Relaxed structures from a DFT study of an O vacancy in amorphous In-Ga-Zn oxide (In:Ga:Zn = 5:1:6)

They can include metastable forms and reference structures, such as a clean host or a free molecule. Learned potentials proposed many of the starting structures, and made any amorphous part.

A periodic cell (Ga6In30O89Zn36, charge +2), relaxed in r2SCAN:
161
Lattice="12.6607 0 0 0 12.6607 0 0 0 12.6607" pbc="T T T"
O 7.4 0.655 0.132
Zn 2.474 2.25 0.131
O 10.041 4.404 0.061
Zn 0.485 7.026 0.123
O 2.194 11.886 0.225
Zn 5.838 1.984 0.496
O 5.647 7.28 0.466
O 6.857 3.677 0.636
In 3.728 6.101 0.646
O 11.284 7.693 0.567
O 2.576 4.272 0.697
In 2.634 9.834 0.676
In 6.22 11.535 0.887
O 7.38 9.786 0.953
In 11.408 12.369 1.133
In 6.83 5.702 1.234
O 12.11 3.115 1.418
O 8.55 6.932 1.634
O 3.203 7.905 1.562
O 11.47 10.305 1.594
O 4.542 10.364 1.633
Zn 9.294 10.537 1.608
Zn 0.8 4.55 1.689
Ga 10.366 3.756 1.843
Zn 8.244 0.899 1.925
Zn 5.078 8.515 1.91
O 2.283 1.747 1.989
O 0.808 6.442 1.958
O 4.8 5.151 2.192
Zn 2.188 12.438 2.162
O 8.967 2.65 2.315
O 5.4 2.315 2.437
O 9.743 12.427 2.368
Zn 7.696 8.459 2.471
Zn 11.618 7.05 2.585
O 1.961 10.247 2.601
Zn 7.158 3.248 2.747
In 3.538 3.41 2.699
O 6.627 12.523 2.739
O 0.167 12.588 2.667
O 10.767 5.149 2.975
In 0.447 2.001 3.241
O 7.373 5.129 3.291
In 2.086 7.672 3.344
O 6.04 7.784 3.435
O 8.556 9.897 3.434
In 0.06 10.343 3.351
O 1.542 3.851 3.493
Zn 9.139 6.096 3.556
Zn 3.906 10.498 3.579
O 3.433 12.364 3.795
Zn 5.092 6.064 3.9
O 0.128 8.236 3.865
In 5.144 0.897 3.988
O 11.206 2.178 4.174
O 3.061 6.027 4.234
Zn 7.392 11.322 4.152
In 10.407 0.259 4.378
O 10.262 7.535 4.35
O 3.484 8.844 4.594
O 11.144 10.903 4.586
O 3.896 2.563 4.739
O 5.713 10.584 4.812
O 8.439 0.132 4.944
Zn 10.854 3.943 4.982
Ga 1.744 4.989 4.981
O 6.987 2.76 5.077
Zn 5.45 8.678 5.055
In 9.716 9.404 5.116
O 0.946 1.219 5.199
Zn 7.598 4.607 5.205
Zn 2.241 12.401 5.333
O 9.353 5.123 5.516
O 12.574 5.068 5.49
O 1.247 10.707 5.465
Zn 5.196 3.519 5.705
O 5.79 5.423 5.701
In 11.981 7.142 5.706
O 5.858 0.486 6.08
Ga 7.594 1.301 6.052
Zn 2.26 2.263 6.223
O 1.351 7.339 6.307
In 2.394 9.149 6.372
In 12.16 10.87 6.549
Zn 12.168 1.47 6.591
O 2.272 4.174 6.563
O 8.589 10.386 6.632
Zn 5.401 11.258 6.594
O 10.971 12.582 6.633
O 11.262 8.964 6.664
O 11.006 3.057 6.932
O 5.736 8.182 6.928
O 3.051 0.612 6.991
Ga 5.498 6.399 7.244
O 3.66 10.601 7.282
Zn 9.448 5.568 7.394
Zn 4.814 1.297 7.542
Zn 7.414 9.147 7.543
In 0.023 4.206 7.586
O 8.399 1.232 7.709
O 5.333 3.227 7.661
O 11.263 6.219 7.703
O 0.827 2.244 7.867
Zn 1.989 6.714 8.039
O 8.619 7.642 8.034
In 9.27 11.958 7.95
Zn 3.498 4.188 8.083
O 3.912 6.095 8.141
O 6.169 10.553 8.345
O 8.545 4.144 8.398
O 0.498 11.081 8.447
O 2.549 8.498 8.541
In 10.631 8.238 8.599
In 2.58 11.969 8.583
In 9.961 2.556 8.731
Ga 6.762 3.883 8.73
O 6.381 5.75 8.808
O 1.146 5.312 9.037
In 4.471 9.349 8.966
O 10.318 10.277 9.187
O 4.777 0.564 9.33
O 10.667 0.325 9.429
Zn 1.525 2.092 9.605
Ga 11.714 11.479 9.617
O 3.195 3.3 9.74
O 11.511 3.774 9.717
O 12.418 8.023 9.696
In 11.915 5.918 9.941
In 7.847 6.963 9.886
In 6.253 11.949 9.94
Zn 4.738 6.458 9.99
O 8.26 11.83 9.977
In 1.289 9.354 10.093
O 5.742 8.131 10.174
O 3.111 10.54 10.175
O 1.998 0.356 10.283
O 6.507 3.103 10.349
O 10.024 6.69 10.298
Zn 4.726 2.289 10.425
O 9.453 2.372 10.863
Zn 9.123 10.185 10.867
In 2.006 4.608 10.994
O 12.518 10.824 11.143
O 3.439 6.072 11.268
O 8.371 8.513 11.274
In 9.351 0.401 11.367
O 1.09 2.703 11.459
Zn 3.597 12.297 11.487
In 8.128 3.733 11.674
O 7.748 5.803 11.685
O 5.343 11.322 11.67
Zn 0.732 12.582 11.687
In 11.668 3.131 11.805
O 0.2 5.408 11.775
O 11.654 0.879 12.126
Zn 6.597 8.631 12.051
O 4.215 1.543 12.168
O 1.245 8.753 12.19
In 9.613 6.735 12.417
O 9.769 11.285 12.383
Zn 11.963 9.48 12.58

A periodic cell (Ga6In30O89Zn36, charge +2), relaxed in HSE06:
161
Lattice="12.6607 0 0 0 12.6607 0 0 0 12.6607" pbc="T T T"
O 10.047 4.34 0.05
Zn 2.467 2.275 0.137
Zn 0.467 7.011 0.143
O 7.279 0.637 0.186
O 2.204 11.873 0.209
Zn 5.807 1.977 0.521
O 5.647 7.256 0.474
O 6.849 3.689 0.637
O 11.269 7.688 0.565
O 2.567 4.278 0.718
In 3.729 6.082 0.66
In 2.624 9.832 0.688
In 6.194 11.529 0.895
O 7.375 9.797 0.958
In 11.393 12.383 1.136
In 6.833 5.698 1.24
O 12.113 3.106 1.431
O 8.545 6.926 1.627
O 3.179 7.885 1.564
O 4.531 10.341 1.626
O 11.475 10.324 1.575
Zn 9.278 10.553 1.599
Zn 0.806 4.542 1.722
Ga 10.361 3.722 1.841
Zn 8.219 0.877 1.896
Zn 5.053 8.489 1.909
O 2.273 1.752 1.995
O 0.781 6.436 1.979
Zn 2.184 12.443 2.15
O 4.781 5.136 2.206
O 8.955 2.626 2.302
O 9.735 12.429 2.361
O 5.393 2.315 2.46
Zn 7.686 8.46 2.464
Zn 11.609 7.05 2.603
O 1.951 10.282 2.588
O 0.154 12.601 2.648
Zn 7.156 3.25 2.739
In 3.536 3.389 2.715
O 6.592 12.503 2.77
O 10.752 5.115 2.975
In 0.445 1.991 3.252
O 7.368 5.128 3.286
In 0.057 10.347 3.326
In 2.083 7.664 3.352
O 6.029 7.781 3.429
O 8.558 9.885 3.441
O 1.548 3.832 3.51
Zn 9.148 6.084 3.56
Zn 3.905 10.508 3.579
O 3.438 12.371 3.798
Zn 5.089 6.056 3.905
O 0.149 8.258 3.863
In 5.143 0.893 4.001
O 11.208 2.16 4.189
Zn 7.387 11.314 4.155
O 3.041 6.038 4.252
O 10.292 7.54 4.338
In 10.396 0.255 4.368
O 3.472 8.851 4.59
O 11.153 10.906 4.563
O 3.907 2.557 4.748
O 5.709 10.584 4.836
O 8.448 0.116 4.962
Zn 10.853 3.958 4.977
Ga 1.749 4.972 4.984
Zn 5.444 8.685 5.047
O 7 2.755 5.097
In 9.732 9.409 5.101
O 0.947 1.222 5.201
Zn 7.589 4.603 5.201
Zn 2.246 12.412 5.333
O 9.341 5.141 5.503
O 12.588 5.095 5.498
O 1.264 10.713 5.472
Zn 5.213 3.501 5.721
O 5.782 5.419 5.712
In 12.002 7.163 5.708
O 5.864 0.494 6.101
Ga 7.602 1.292 6.056
Zn 2.251 2.255 6.239
O 1.343 7.393 6.335
In 2.409 9.165 6.377
In 12.171 10.861 6.515
Zn 12.155 1.476 6.594
O 2.273 4.169 6.565
O 11.261 8.972 6.649
O 8.622 10.371 6.641
Zn 5.406 11.258 6.615
O 10.991 12.562 6.615
O 11.013 3.082 6.933
O 5.769 8.176 6.904
O 3.047 0.607 7.022
Ga 5.499 6.411 7.247
O 3.66 10.597 7.301
Zn 9.418 5.642 7.366
Zn 7.42 9.15 7.544
Zn 4.817 1.286 7.574
In 0.027 4.215 7.577
O 8.452 1.235 7.69
O 5.326 3.232 7.676
O 11.256 6.239 7.694
O 0.811 2.264 7.865
In 9.3 11.961 7.929
Zn 1.994 6.728 8.043
Zn 3.501 4.197 8.085
O 3.917 6.099 8.142
O 8.629 7.632 8.051
O 8.509 4.182 8.343
O 6.17 10.558 8.374
O 0.51 11.038 8.409
In 10.647 8.232 8.585
O 2.584 8.495 8.571
In 2.545 11.944 8.575
In 9.92 2.64 8.7
Ga 6.742 3.92 8.739
O 6.38 5.783 8.816
O 1.131 5.316 9.025
In 4.473 9.387 9.007
O 10.317 10.239 9.189
O 10.741 0.265 9.4
O 4.837 0.581 9.366
Zn 1.534 2.1 9.598
Ga 11.742 11.396 9.58
O 3.187 3.315 9.745
O 11.477 3.792 9.73
O 12.434 8.016 9.678
In 11.909 5.923 9.931
In 7.862 6.957 9.898
O 8.293 11.843 9.949
Zn 4.72 6.479 9.995
In 6.293 11.959 9.97
In 1.313 9.313 10.11
O 5.715 8.146 10.189
O 3.089 10.55 10.174
O 1.988 0.356 10.252
O 10.038 6.714 10.311
Zn 4.729 2.309 10.436
O 6.494 3.162 10.36
O 9.389 2.344 10.789
Zn 9.105 10.187 10.863
In 1.999 4.619 10.982
O 12.537 10.796 11.123
In 9.54 0.381 11.243
O 3.444 6.049 11.29
O 8.351 8.511 11.272
O 1.087 2.726 11.452
Zn 3.61 12.308 11.472
In 8.123 3.705 11.688
O 7.787 5.785 11.68
O 5.349 11.298 11.658
Zn 0.743 12.548 11.661
In 11.696 3.168 11.81
O 0.199 5.415 11.754
O 11.658 0.88 12.125
Zn 6.578 8.631 12.052
O 4.189 1.559 12.165
O 1.254 8.741 12.202
In 9.603 6.745 12.415
O 9.77 11.309 12.36
Zn 11.972 9.473 12.58

A periodic cell (Ga6In30O89Zn36, charge +2), relaxed in r2SCAN:
161
Lattice="12.6607 0 0 0 12.6607 0 0 0 12.6607" pbc="T T T"
O 7.407 0.644 0.15
Zn 2.475 2.278 0.127
O 10.041 4.399 0.054
Zn 0.488 7.049 0.057
O 2.138 11.896 0.261
O 5.617 7.166 0.41
Zn 5.829 1.98 0.503
O 11.28 7.728 0.539
O 6.844 3.667 0.636
In 3.724 6.104 0.641
O 2.576 4.279 0.659
In 2.607 9.834 0.686
O 6.992 9.606 0.948
In 6.191 11.531 0.879
In 11.525 12.485 1.215
In 6.825 5.69 1.25
O 12.114 3.115 1.431
O 3.273 7.93 1.528
O 8.553 6.934 1.613
O 11.547 10.393 1.586
O 4.442 10.473 1.645
Zn 0.818 4.558 1.668
Zn 9.491 10.606 1.711
Ga 10.37 3.779 1.843
Zn 5.168 8.605 1.784
Zn 8.261 0.903 1.937
O 0.873 6.461 1.876
O 2.288 1.8 1.996
Zn 2.246 12.506 2.149
O 4.772 5.139 2.229
O 8.972 2.667 2.306
O 5.401 2.302 2.447
Zn 7.724 8.469 2.43
O 9.825 12.514 2.393
Zn 11.671 7.002 2.497
O 1.915 10.02 2.642
In 3.547 3.426 2.717
O 6.636 12.524 2.724
O 0.27 12.597 2.737
Zn 7.159 3.239 2.758
O 10.78 5.223 2.915
In 0.466 2.043 3.286
O 7.411 5.122 3.268
In 2.071 7.757 3.28
O 8.587 9.945 3.34
O 6.03 7.804 3.39
In 0.052 10.324 3.393
O 1.546 3.892 3.497
Zn 9.146 6.112 3.552
Zn 3.888 10.477 3.581
O 0.033 8.168 3.833
O 3.4 12.348 3.788
Zn 5.003 6.146 3.888
In 5.13 0.879 3.983
Zn 7.392 11.335 4.135
O 11.201 2.2 4.156
O 3.004 6.107 4.23
In 10.415 0.291 4.436
O 10.122 7.539 4.478
O 3.496 8.851 4.621
O 11.117 10.91 4.589
O 3.887 2.549 4.743
O 5.73 10.591 4.803
O 8.432 0.148 4.934
Ga 1.712 5.051 4.984
Zn 5.466 8.679 5.025
O 6.977 2.772 5.074
Zn 10.827 3.889 5.051
In 9.669 9.43 5.133
O 0.927 1.234 5.233
Zn 7.563 4.644 5.183
Zn 2.208 12.4 5.335
O 9.342 5.064 5.521
O 12.537 5.059 5.493
O 1.221 10.694 5.456
Zn 5.186 3.533 5.69
O 5.756 5.443 5.671
In 11.92 7.138 5.692
Ga 7.576 1.31 6.046
O 5.845 0.486 6.066
Zn 2.268 2.282 6.212
O 1.294 7.343 6.31
In 2.383 9.134 6.37
O 2.255 4.193 6.546
O 8.547 10.406 6.632
In 12.145 10.857 6.564
Zn 5.393 11.252 6.585
Zn 12.191 1.434 6.68
O 11.238 8.976 6.678
O 10.963 12.577 6.652
O 5.723 8.189 6.912
O 3.035 0.614 6.977
O 11.004 3.015 6.962
Ga 5.471 6.406 7.228
O 3.644 10.611 7.272
Zn 9.427 5.557 7.385
Zn 4.798 1.308 7.519
Zn 7.393 9.14 7.549
O 5.311 3.236 7.647
In 0.011 4.205 7.579
O 8.374 1.228 7.708
O 11.237 6.207 7.702
O 0.844 2.257 7.889
Zn 1.949 6.721 8.037
O 8.6 7.639 8.026
In 9.238 11.957 7.976
Zn 3.47 4.196 8.079
O 3.882 6.103 8.121
O 6.156 10.563 8.343
O 8.528 4.146 8.416
O 2.534 8.503 8.523
O 0.484 11.094 8.452
In 10.615 8.235 8.602
In 2.588 11.986 8.586
Ga 6.738 3.882 8.727
In 9.932 2.545 8.757
O 6.352 5.747 8.792
In 4.45 9.359 8.949
O 1.128 5.304 9.031
O 10.281 10.269 9.202
O 4.751 0.574 9.304
O 10.642 0.318 9.438
Zn 1.526 2.1 9.626
Ga 11.683 11.471 9.61
O 3.187 3.313 9.747
O 11.479 3.77 9.723
O 12.422 8.018 9.673
In 11.897 5.912 9.928
In 7.844 6.928 9.868
In 6.23 11.969 9.931
Zn 4.692 6.453 9.975
O 8.238 11.83 10.004
O 5.701 8.124 10.142
In 1.276 9.362 10.076
O 3.093 10.545 10.168
O 1.996 0.358 10.298
O 6.492 3.09 10.342
O 10.024 6.717 10.288
Zn 4.711 2.286 10.425
O 9.433 2.336 10.884
Zn 9.067 10.159 10.886
In 1.987 4.615 11
O 12.489 10.835 11.136
O 3.382 6.112 11.252
O 8.323 8.482 11.272
In 9.329 0.365 11.434
O 1.066 2.699 11.468
Zn 3.565 12.304 11.513
In 8.118 3.715 11.676
O 7.762 5.777 11.657
O 5.309 11.375 11.66
Zn 0.706 12.577 11.667
In 11.646 3.141 11.804
O 0.171 5.407 11.765
Zn 6.5 8.563 11.972
O 11.614 0.865 12.128
O 4.204 1.548 12.175
O 1.231 8.781 12.169
In 9.595 6.755 12.403
O 9.662 11.209 12.45
Zn 11.945 9.513 12.569

A periodic cell (Ga6In30O89Zn36, charge +2), relaxed in HSE06:
161
Lattice="12.6607 0 0 0 12.6607 0 0 0 12.6607" pbc="T T T"
O 10.065 4.274 0.046
Zn 2.492 2.309 0.131
Zn 0.477 7.053 0.054
O 7.395 0.619 0.162
O 2.142 11.891 0.258
O 5.618 7.111 0.408
Zn 5.847 1.979 0.513
O 11.269 7.753 0.527
O 6.872 3.675 0.645
In 3.73 6.084 0.65
O 2.572 4.29 0.66
In 2.597 9.835 0.695
O 6.925 9.577 0.938
In 6.177 11.513 0.875
In 11.556 12.54 1.24
In 6.839 5.681 1.266
O 12.134 3.087 1.482
O 3.264 7.913 1.514
O 8.548 6.946 1.602
O 11.58 10.445 1.57
O 4.42 10.469 1.638
Zn 0.834 4.549 1.691
Zn 9.54 10.633 1.717
Ga 10.379 3.744 1.846
Zn 5.152 8.588 1.766
Zn 8.262 0.888 1.929
O 0.864 6.459 1.87
O 2.3 1.816 2.001
Zn 2.261 12.529 2.139
O 4.753 5.116 2.248
O 8.98 2.645 2.342
Zn 7.703 8.478 2.424
O 9.853 12.53 2.392
O 5.415 2.293 2.458
Zn 11.677 6.982 2.482
O 1.897 9.989 2.639
In 3.56 3.405 2.737
O 6.618 12.504 2.716
O 0.294 12.614 2.745
Zn 7.173 3.239 2.768
O 10.773 5.219 2.882
In 0.476 2.049 3.308
O 7.423 5.126 3.263
In 2.059 7.763 3.266
O 8.605 9.942 3.323
O 6.011 7.8 3.38
In 0.051 10.324 3.388
O 1.564 3.884 3.515
Zn 9.166 6.101 3.564
Zn 3.885 10.477 3.575
O 0.022 8.169 3.82
O 3.407 12.348 3.789
Zn 4.972 6.149 3.891
In 5.133 0.871 3.981
Zn 7.392 11.326 4.119
O 11.219 2.176 4.204
O 2.97 6.135 4.24
In 10.406 0.286 4.443
O 10.112 7.538 4.522
O 3.483 8.857 4.621
O 11.12 10.91 4.576
O 3.905 2.536 4.744
O 5.734 10.59 4.806
O 8.43 0.145 4.921
Ga 1.713 5.045 4.991
Zn 5.456 8.684 5.015
O 6.986 2.772 5.09
Zn 10.82 3.876 5.08
In 9.677 9.437 5.13
O 0.938 1.239 5.24
Zn 7.547 4.649 5.177
Zn 2.213 12.406 5.337
O 9.332 5.053 5.513
O 12.544 5.071 5.511
O 1.218 10.698 5.456
Zn 5.199 3.517 5.705
O 5.74 5.441 5.675
In 11.925 7.151 5.69
Ga 7.577 1.299 6.04
O 5.843 0.489 6.064
Zn 2.264 2.281 6.23
O 1.275 7.381 6.326
In 2.38 9.142 6.364
O 2.272 4.193 6.544
In 12.147 10.854 6.549
O 8.566 10.403 6.635
Zn 5.383 11.249 6.583
O 10.973 12.565 6.643
Zn 12.184 1.444 6.677
O 11.242 8.986 6.672
O 5.747 8.182 6.888
O 3.03 0.612 7.004
O 11.003 3.027 6.989
Ga 5.471 6.415 7.228
O 3.628 10.612 7.269
Zn 9.426 5.571 7.367
Zn 4.802 1.3 7.534
Zn 7.396 9.141 7.548
In 0.008 4.21 7.584
O 8.399 1.217 7.686
O 5.31 3.241 7.663
O 11.232 6.215 7.705
O 0.834 2.276 7.891
Zn 1.938 6.733 8.038
O 8.61 7.644 8.044
In 9.251 11.957 7.974
Zn 3.473 4.212 8.088
O 3.885 6.116 8.122
O 6.136 10.558 8.349
O 8.513 4.158 8.398
O 0.476 11.092 8.431
O 2.541 8.51 8.525
In 10.633 8.23 8.589
In 2.554 11.969 8.579
Ga 6.73 3.905 8.74
In 9.905 2.568 8.756
O 6.356 5.769 8.791
O 1.111 5.304 9.024
In 4.433 9.379 8.954
O 10.278 10.242 9.203
O 4.796 0.597 9.325
O 10.643 0.279 9.439
Zn 1.544 2.112 9.624
Ga 11.68 11.437 9.594
O 11.45 3.772 9.745
O 12.437 8.009 9.655
O 3.183 3.333 9.757
In 11.885 5.907 9.929
In 7.868 6.905 9.86
In 6.229 11.957 9.933
Zn 4.674 6.47 9.977
O 8.229 11.816 9.983
O 5.663 8.142 10.139
In 1.281 9.345 10.078
O 3.074 10.551 10.15
O 2 0.363 10.28
O 10.041 6.753 10.296
Zn 4.721 2.309 10.43
O 6.484 3.152 10.364
O 9.36 2.287 10.827
Zn 9.052 10.151 10.87
In 1.978 4.629 10.998
O 12.502 10.825 11.112
O 3.382 6.096 11.268
O 8.3 8.471 11.268
In 9.344 0.339 11.403
O 1.069 2.716 11.469
Zn 3.569 12.334 11.508
O 7.821 5.769 11.648
Zn 0.716 12.556 11.647
In 8.143 3.707 11.687
O 0.171 5.419 11.748
O 5.304 11.391 11.657
In 11.668 3.132 11.806
Zn 6.465 8.53 11.959
O 11.623 0.863 12.134
O 4.212 1.569 12.178
O 1.241 8.789 12.168
In 9.557 6.865 12.387
O 9.643 11.2 12.433
Zn 11.965 9.534 12.57

A periodic cell (Ga6In30O89Zn36, charge +2), relaxed in r2SCAN:
161
Lattice="12.6607 0 0 0 12.6607 0 0 0 12.6607" pbc="T T T"
O 7.752 0.237 0.127
O 10.056 3.966 0.111
Zn 0.481 7.114 0.099
O 5.725 7.064 0.245
O 11.257 7.889 0.229
Zn 2.406 2.36 0.302
O 2.149 11.909 0.321
In 3.877 6.069 0.5
O 6.927 3.657 0.632
O 2.781 4.29 0.622
Zn 5.491 2.441 0.738
O 6.827 9.558 0.804
In 2.508 9.796 0.776
In 6.16 11.532 0.812
In 6.913 5.657 1.287
In 11.574 0.429 1.36
O 3.266 7.819 1.448
O 8.658 7.002 1.528
O 11.921 2.491 1.569
Zn 5.127 8.583 1.603
Zn 9.675 10.668 1.634
O 4.348 10.466 1.65
O 11.604 10.058 1.764
Zn 8.167 0.836 1.918
Ga 10.267 3.368 1.868
O 0.508 6.917 2.139
Zn 2.419 12.637 2.136
O 2.362 1.925 2.193
O 4.928 5.202 2.17
Zn 11.512 8.096 2.196
Zn 7.69 8.531 2.296
O 9.912 12.504 2.375
O 8.839 2.485 2.537
Zn 0.033 5.132 2.581
O 6.477 12.579 2.646
O 5.395 2.548 2.661
O 1.759 9.666 2.732
O 0.415 12.618 2.696
In 3.446 3.748 2.874
O 10.861 4.739 2.952
Zn 9.505 6.109 3.143
O 8.595 10.014 3.141
O 6.024 7.805 3.154
Zn 7.248 3.312 3.259
O 7.678 5.23 3.276
In 2.214 7.633 3.303
In 0.513 2.093 3.44
In 0.14 10.661 3.402
O 1.32 4.063 3.533
Zn 4.094 10.419 3.624
Zn 5.05 6.237 3.826
O 3.407 12.274 3.822
O 10.641 7.643 3.88
In 5.014 1.002 4.002
Zn 7.36 11.356 3.969
O 3.131 5.785 4.062
O 11.216 2.048 4.327
In 10.339 0.177 4.513
O 3.683 8.693 4.549
O 11.073 10.783 4.564
O 5.793 10.546 4.744
O 8.347 0.106 4.878
O 3.869 2.719 4.859
Zn 5.896 8.617 4.956
In 9.54 9.249 4.954
Zn 10.695 3.777 5.112
Ga 1.656 5.231 5.128
Zn 7.769 6.062 5.081
O 7.083 2.83 5.168
O 1.01 1.194 5.283
O 1.156 7.245 5.302
O 7.84 8.004 5.29
O 1.16 10.634 5.398
Zn 2.278 12.329 5.445
O 9.625 5.447 5.512
O 12.456 4.874 5.553
O 5.843 5.605 5.628
Zn 5.394 3.649 5.661
In 11.621 6.792 5.654
O 5.781 0.515 6.014
Ga 7.54 1.286 6.021
In 2.4 9.031 6.139
Zn 2.303 2.334 6.239
O 11.183 8.712 6.527
In 12.042 10.655 6.521
Zn 5.414 11.264 6.503
O 2.145 4.252 6.635
O 8.672 10.348 6.62
O 10.986 12.473 6.633
Zn 12.192 1.361 6.672
O 3.038 0.653 7.033
O 10.929 2.92 6.994
O 5.597 8.211 7.006
O 3.58 10.637 7.032
Ga 5.377 6.41 7.226
Zn 7.548 8.866 7.181
Zn 4.812 1.334 7.537
Zn 9.404 5.477 7.464
O 5.266 3.276 7.628
O 8.328 1.128 7.683
In 12.612 4.112 7.653
O 11.293 6.045 7.775
O 0.807 2.189 7.948
In 9.2 11.862 7.942
O 8.674 7.444 8.018
Zn 3.415 4.165 8.134
O 3.807 6.076 8.129
O 2.452 8.461 8.151
O 6.122 10.626 8.23
O 0.493 11.034 8.322
O 8.492 4.087 8.437
Zn 1.885 6.731 8.498
In 2.597 11.907 8.53
In 10.711 8.101 8.552
In 4.497 9.288 8.646
In 9.846 2.428 8.737
Ga 6.691 3.862 8.716
O 6.293 5.722 8.769
O 1.115 5.164 9.144
O 10.396 10.128 9.128
O 4.807 0.628 9.334
O 10.621 0.203 9.38
O 0.014 7.844 9.455
Ga 11.733 11.422 9.491
Zn 1.586 2.043 9.665
O 11.419 3.714 9.742
O 3.175 3.288 9.826
In 7.799 6.853 9.808
O 3.137 10.381 9.945
In 6.217 11.903 9.87
In 11.91 5.818 10.046
Zn 4.682 6.435 9.96
O 5.656 8.118 10.039
O 8.241 11.67 9.963
In 1.321 9.329 10.053
O 10.12 6.805 10.243
O 2.06 0.271 10.303
O 6.461 3.121 10.355
Zn 4.721 2.27 10.493
Zn 9.099 10.023 10.71
O 9.368 2.145 10.801
O 12.6 10.808 10.992
In 1.982 4.558 11.156
O 3.28 6.187 11.153
O 8.234 8.433 11.179
In 9.402 0.144 11.405
O 1.034 2.616 11.549
In 8.149 3.597 11.643
O 7.94 5.686 11.578
O 5.238 11.444 11.623
Zn 3.57 12.41 11.557
In 11.585 2.94 11.72
Zn 0.735 12.501 11.671
Zn 6.374 8.593 11.812
O 0.188 5.432 11.892
O 11.591 0.701 12.002
O 1.265 8.786 12.137
O 4.17 1.625 12.299
In 9.505 6.998 12.26
O 9.94 10.859 12.31
Zn 11.725 9.78 12.43

A periodic cell (Ga6In30O89Zn36, charge +2), relaxed in HSE06:
161
Lattice="12.6607 0 0 0 12.6607 0 0 0 12.6607" pbc="T T T"
O 7.778 0.195 0.129
O 10.082 3.848 0.1
Zn 0.488 7.135 0.101
O 11.254 7.898 0.229
Zn 2.387 2.398 0.322
O 5.736 7.016 0.255
O 2.157 11.908 0.326
In 3.878 6.052 0.524
O 6.938 3.677 0.621
O 2.74 4.316 0.664
Zn 5.487 2.476 0.768
O 6.802 9.532 0.788
In 2.513 9.798 0.792
In 6.167 11.507 0.806
In 6.912 5.644 1.322
In 11.585 0.438 1.373
O 8.655 6.99 1.517
O 3.27 7.804 1.454
O 11.946 2.465 1.642
Zn 5.123 8.562 1.607
Zn 9.681 10.682 1.637
O 4.345 10.447 1.654
O 11.597 10.062 1.768
Zn 8.169 0.822 1.913
Ga 10.288 3.337 1.872
O 0.507 6.901 2.136
Zn 2.417 12.645 2.143
O 2.367 1.929 2.21
O 4.923 5.177 2.185
Zn 11.532 8.096 2.198
Zn 7.684 8.523 2.286
O 9.931 12.509 2.379
O 8.848 2.471 2.534
Zn 0.052 5.102 2.555
O 6.466 12.563 2.626
O 5.418 2.542 2.686
O 1.712 9.637 2.712
O 0.419 12.607 2.695
In 3.434 3.745 2.899
O 10.87 4.731 2.922
Zn 9.522 6.1 3.139
O 8.589 10.007 3.134
O 6.021 7.794 3.165
Zn 7.281 3.303 3.295
O 7.692 5.228 3.279
In 2.201 7.627 3.294
In 0.131 10.667 3.398
In 0.519 2.075 3.468
O 1.312 4.045 3.558
Zn 4.111 10.422 3.626
Zn 5.024 6.236 3.833
O 3.418 12.276 3.83
O 10.647 7.647 3.882
In 5.004 1.007 4.001
Zn 7.352 11.357 3.957
O 3.108 5.786 4.052
O 11.233 2.018 4.391
In 10.324 0.169 4.52
O 3.658 8.694 4.532
O 11.065 10.787 4.556
O 5.796 10.546 4.752
O 8.338 0.111 4.869
O 3.88 2.726 4.857
In 9.546 9.253 4.943
Zn 5.913 8.624 4.957
Zn 10.705 3.776 5.121
Ga 1.647 5.229 5.131
Zn 7.761 6.061 5.078
O 7.107 2.848 5.202
O 1.03 1.175 5.29
O 1.146 7.236 5.288
O 7.861 8.006 5.279
O 1.135 10.627 5.384
O 9.63 5.45 5.494
Zn 2.303 12.31 5.473
O 12.451 4.88 5.57
O 5.833 5.623 5.641
In 11.626 6.796 5.642
Zn 5.405 3.65 5.678
O 5.77 0.54 6.007
Ga 7.535 1.282 6.019
In 2.386 9.04 6.111
Zn 2.298 2.333 6.243
O 11.195 8.714 6.516
In 12.032 10.657 6.508
Zn 5.382 11.284 6.496
O 2.149 4.254 6.631
O 8.686 10.34 6.631
O 10.979 12.463 6.631
Zn 12.175 1.372 6.653
O 10.918 2.938 7.015
O 5.618 8.228 7.003
O 3.525 10.676 6.978
O 3.036 0.67 7.077
Ga 5.379 6.433 7.24
Zn 7.587 8.829 7.164
Zn 9.432 5.469 7.442
Zn 4.815 1.342 7.566
O 5.266 3.299 7.643
O 8.345 1.118 7.667
In 12.609 4.112 7.657
O 11.307 6.057 7.768
O 0.784 2.2 7.949
In 9.199 11.859 7.944
O 8.707 7.425 8.015
Zn 3.406 4.191 8.144
O 3.816 6.092 8.143
O 2.474 8.463 8.098
O 6.043 10.677 8.238
O 0.467 11.041 8.306
O 8.481 4.104 8.421
Zn 1.865 6.748 8.476
In 10.746 8.095 8.536
In 2.543 11.894 8.517
In 4.475 9.304 8.622
In 9.81 2.445 8.72
Ga 6.682 3.898 8.723
O 6.311 5.759 8.774
O 1.108 5.166 9.133
O 10.393 10.093 9.132
O 10.607 0.16 9.394
O 4.865 0.693 9.372
O 0.062 7.841 9.421
Ga 11.718 11.386 9.49
Zn 1.602 2.052 9.656
O 11.39 3.729 9.738
O 3.163 3.308 9.835
In 7.876 6.8 9.793
O 3.106 10.382 9.897
O 8.216 11.655 9.948
In 6.197 11.908 9.884
In 11.918 5.817 10.043
Zn 4.676 6.466 9.971
O 5.582 8.164 10.041
In 1.329 9.32 10.072
O 10.169 6.854 10.249
O 2.058 0.275 10.291
O 6.469 3.184 10.369
Zn 4.734 2.323 10.509
Zn 9.072 10.009 10.691
O 9.34 2.118 10.764
O 12.6 10.787 10.987
O 8.212 8.404 11.147
In 1.972 4.568 11.159
O 3.308 6.142 11.185
In 9.391 0.122 11.384
O 1.018 2.636 11.546
O 8.033 5.664 11.547
In 8.167 3.583 11.649
O 5.225 11.493 11.64
Zn 3.573 12.482 11.574
In 11.573 2.888 11.66
Zn 0.746 12.472 11.661
Zn 6.358 8.542 11.798
O 0.204 5.47 11.868
O 11.595 0.687 12.02
O 1.316 8.785 12.132
O 4.161 1.685 12.313
In 9.501 7.038 12.257
O 9.922 10.843 12.291
Zn 11.692 9.792 12.432
